Relaxed structures from a DFT study of HCN adsorbed on Si-terminated IrSi(011) (axes b < a < c)

They can include metastable forms and reference structures, such as a clean host or a free molecule. Learned potentials proposed many of the starting structures, and made any amorphous part.

A slab (CHIr48NSi48), relaxed in rev-vdW-DF2 with the first 48 atoms held:
99
Lattice="13.176 0 0 -5.5698 11.9409 0 0 0 22.5" pbc="T T F"
Si 6.923 2.416 6
Si -0.296 2.818 6
Si 2.237 5.401 6
Si 8.194 5.803 6
Si -2.449 8.386 6
Si 3.507 8.788 6
Si 6.04 11.371 6
Si -1.179 11.774 6
Ir 0.398 0.6 6.788
Ir 4.62 2.107 6.788
Ir 8.888 3.585 6.788
Ir -0.066 5.092 6.788
Ir 4.201 6.571 6.788
Ir 8.423 8.078 6.788
Ir -0.485 9.556 6.788
Ir 3.737 11.063 6.788
Ir 6.696 0.194 7.05
Ir 10.963 1.672 7.05
Ir 2.009 3.179 7.05
Ir 6.277 4.657 7.05
Ir -2.677 6.164 7.05
Ir 1.59 7.643 7.05
Ir 5.812 9.15 7.05
Ir -3.096 10.628 7.05
Si 2.703 0.961 7.837
Si 8.66 1.364 7.837
Si 11.193 3.947 7.837
Si 3.973 4.349 7.837
Si 6.506 6.932 7.837
Si -0.713 7.334 7.837
Si 1.82 9.917 7.837
Si 7.777 10.319 7.837
Si 12.434 0.724 8.916
Si 5.215 1.126 8.916
Si 7.747 3.709 8.916
Si 0.528 4.111 8.916
Si 3.061 6.694 8.916
Si 9.018 7.096 8.916
Si -1.625 9.68 8.916
Si 4.331 10.082 8.916
Ir 10.131 0.415 9.704
Ir 1.222 1.894 9.704
Ir 5.444 3.401 9.704
Ir 9.712 4.879 9.704
Ir 0.758 6.386 9.704
Ir 5.025 7.864 9.704
Ir -3.929 9.371 9.704
Ir 0.339 10.849 9.704
Ir 7.523 1.504 9.909
Ir -1.369 2.976 9.904
Ir 7.114 5.958 9.911
Ir -1.847 7.473 9.912
Ir 2.427 8.945 9.91
Ir 6.638 10.454 9.908
Ir -2.261 11.925 9.908
Ir 2.836 4.486 9.951
Si 3.492 2.271 10.732
Si 9.508 2.653 10.729
Si -1.171 5.254 10.736
Si 4.835 5.637 10.735
Si 7.318 8.24 10.748
Si 0.135 8.619 10.746
Si 2.632 11.224 10.738
Si -4.548 11.607 10.734
Si 0.177 2.119 11.903
Si 6.133 2.497 11.876
Si 8.6 5.128 11.88
Si 1.459 5.493 11.88
Si 3.917 8.111 11.885
Si -3.232 8.463 11.886
Si -0.782 11.089 11.875
Si 5.256 11.444 11.877
Ir 10.996 1.849 12.549
Ir 6.845 0.287 12.56
Ir 6.302 4.823 12.594
Ir -2.524 6.251 12.581
Ir 1.612 7.825 12.597
Ir 5.972 9.238 12.592
Ir -3.086 10.793 12.581
Ir 4.162 1.332 12.755
Ir 8.381 2.874 12.793
Ir 2.111 3.315 12.75
Ir -0.497 4.338 12.803
Ir 3.704 5.861 12.78
Ir 8.005 7.313 12.809
Ir -0.993 8.851 12.808
Ir 3.318 10.306 12.805
Ir 7.495 11.827 12.76
Si 9.109 0.648 13.399
Si 4.437 3.601 13.416
Si 10.353 4.032 13.404
Si -0.275 6.616 13.414
Si 5.668 7.023 13.41
Si 8.222 9.599 13.427
Si 0.982 10.02 13.41
Si 1.885 0.962 13.628
C 1.65 2.966 14.756
N 1.619 1.77 15.201
H 1.465 3.847 15.395

A slab (CHIr48NSi48), relaxed in rev-vdW-DF2 with the first 48 atoms held:
99
Lattice="13.176 0 0 -5.5698 11.9409 0 0 0 22.5" pbc="T T F"
Si 6.923 2.416 6
Si -0.296 2.818 6
Si 2.237 5.401 6
Si 8.194 5.803 6
Si -2.449 8.386 6
Si 3.507 8.788 6
Si 6.04 11.371 6
Si -1.179 11.774 6
Ir 0.398 0.6 6.788
Ir 4.62 2.107 6.788
Ir 8.888 3.585 6.788
Ir -0.066 5.092 6.788
Ir 4.201 6.571 6.788
Ir 8.423 8.078 6.788
Ir -0.485 9.556 6.788
Ir 3.737 11.063 6.788
Ir 6.696 0.194 7.05
Ir 10.963 1.672 7.05
Ir 2.009 3.179 7.05
Ir 6.277 4.657 7.05
Ir -2.677 6.164 7.05
Ir 1.59 7.643 7.05
Ir 5.812 9.15 7.05
Ir -3.096 10.628 7.05
Si 2.703 0.961 7.837
Si 8.66 1.364 7.837
Si 11.193 3.947 7.837
Si 3.973 4.349 7.837
Si 6.506 6.932 7.837
Si -0.713 7.334 7.837
Si 1.82 9.917 7.837
Si 7.777 10.319 7.837
Si 12.434 0.724 8.916
Si 5.215 1.126 8.916
Si 7.747 3.709 8.916
Si 0.528 4.111 8.916
Si 3.061 6.694 8.916
Si 9.018 7.096 8.916
Si -1.625 9.68 8.916
Si 4.331 10.082 8.916
Ir 10.131 0.415 9.704
Ir 1.222 1.894 9.704
Ir 5.444 3.401 9.704
Ir 9.712 4.879 9.704
Ir 0.758 6.386 9.704
Ir 5.025 7.864 9.704
Ir -3.929 9.371 9.704
Ir 0.339 10.849 9.704
Ir -1.364 2.977 9.896
Ir 2.832 4.485 9.906
Ir 7.115 5.957 9.903
Ir -1.849 7.474 9.9
Ir 2.423 8.946 9.912
Ir 6.638 10.455 9.91
Ir -2.262 11.927 9.91
Ir 7.545 1.532 9.968
Si 3.502 2.264 10.734
Si 9.541 2.668 10.72
Si -1.172 5.256 10.729
Si 4.807 5.644 10.725
Si 7.317 8.236 10.73
Si 0.132 8.617 10.742
Si 2.628 11.222 10.748
Si -4.554 11.601 10.734
Si 0.086 2.103 11.868
Si 6.062 2.436 11.864
Si 8.609 5.056 11.899
Si 1.445 5.477 11.879
Si 3.896 8.102 11.883
Si -3.243 8.443 11.872
Si -0.794 11.072 11.888
Si 5.24 11.426 11.882
Ir 10.933 1.849 12.519
Ir 6.252 4.807 12.533
Ir -2.526 6.218 12.536
Ir 6.819 0.231 12.596
Ir 2.141 3.251 12.563
Ir 1.592 7.804 12.595
Ir 5.966 9.213 12.574
Ir -3.099 10.78 12.586
Ir 4.161 1.319 12.805
Ir 8.235 2.802 12.783
Ir -0.488 4.29 12.771
Ir 3.671 5.856 12.79
Ir 7.999 7.269 12.772
Ir -1.018 8.819 12.791
Ir 3.312 10.285 12.805
Ir 7.472 11.81 12.785
Si 9.105 0.624 13.434
Si 1.832 1.036 13.414
Si 4.378 3.613 13.412
Si -0.3 6.577 13.413
Si 5.665 6.998 13.389
Si 8.208 9.557 13.41
Si 0.957 9.98 13.422
Si 10.445 4.004 13.561
C 8.49 3.475 14.719
N 9.582 3.98 15.122
H 7.607 3.31 15.364

A slab (CHIr48NSi48), relaxed in rev-vdW-DF2 with the first 48 atoms held:
99
Lattice="13.176 0 0 -5.5698 11.9409 0 0 0 22.5" pbc="T T F"
Si 6.923 2.416 6
Si -0.296 2.818 6
Si 2.237 5.401 6
Si 8.194 5.803 6
Si -2.449 8.386 6
Si 3.507 8.788 6
Si 6.04 11.371 6
Si -1.179 11.774 6
Ir 0.398 0.6 6.788
Ir 4.62 2.107 6.788
Ir 8.888 3.585 6.788
Ir -0.066 5.092 6.788
Ir 4.201 6.571 6.788
Ir 8.423 8.078 6.788
Ir -0.485 9.556 6.788
Ir 3.737 11.063 6.788
Ir 6.696 0.194 7.05
Ir 10.963 1.672 7.05
Ir 2.009 3.179 7.05
Ir 6.277 4.657 7.05
Ir -2.677 6.164 7.05
Ir 1.59 7.643 7.05
Ir 5.812 9.15 7.05
Ir -3.096 10.628 7.05
Si 2.703 0.961 7.837
Si 8.66 1.364 7.837
Si 11.193 3.947 7.837
Si 3.973 4.349 7.837
Si 6.506 6.932 7.837
Si -0.713 7.334 7.837
Si 1.82 9.917 7.837
Si 7.777 10.319 7.837
Si 12.434 0.724 8.916
Si 5.215 1.126 8.916
Si 7.747 3.709 8.916
Si 0.528 4.111 8.916
Si 3.061 6.694 8.916
Si 9.018 7.096 8.916
Si -1.625 9.68 8.916
Si 4.331 10.082 8.916
Ir 10.131 0.415 9.704
Ir 1.222 1.894 9.704
Ir 5.444 3.401 9.704
Ir 9.712 4.879 9.704
Ir 0.758 6.386 9.704
Ir 5.025 7.864 9.704
Ir -3.929 9.371 9.704
Ir 0.339 10.849 9.704
Ir 7.515 1.492 9.939
Ir -1.372 2.974 9.905
Ir 2.837 4.486 9.911
Ir 7.113 5.957 9.909
Ir -1.852 7.471 9.914
Ir 2.426 8.943 9.908
Ir 6.639 10.456 9.906
Ir -2.261 11.932 9.911
Si 3.506 2.272 10.742
Si 9.529 2.641 10.706
Si -1.178 5.255 10.744
Si 4.819 5.634 10.745
Si 7.319 8.238 10.734
Si 0.128 8.623 10.73
Si 2.638 11.228 10.732
Si -4.561 11.608 10.738
Si 0.102 2.136 11.878
Si 6.116 2.498 11.854
Si 8.595 5.129 11.879
Si 1.448 5.462 11.88
Si 3.906 8.094 11.874
Si -3.236 8.456 11.884
Si -0.783 11.101 11.877
Si 5.241 11.46 11.88
Ir 10.97 1.836 12.582
Ir 2.152 3.26 12.595
Ir 6.292 4.827 12.587
Ir -2.534 6.242 12.598
Ir 1.602 7.798 12.563
Ir 5.951 9.237 12.56
Ir -3.087 10.798 12.575
Ir 6.798 0.302 12.707
Ir 8.373 2.859 12.703
Ir 4.183 1.351 12.81
Ir -0.499 4.324 12.802
Ir 3.685 5.858 12.806
Ir 7.992 7.315 12.802
Ir -0.994 8.849 12.795
Ir 3.317 10.311 12.768
Ir 7.481 11.828 12.802
Si 1.847 1.047 13.419
Si 4.407 3.629 13.417
Si 10.334 4.005 13.42
Si -0.279 6.601 13.405
Si 5.661 7.024 13.413
Si 8.207 9.595 13.407
Si 1.009 9.969 13.392
Si 9.179 0.615 13.607
C 7.087 0.759 14.733
N 8.279 0.866 15.165
H 6.2 0.928 15.369
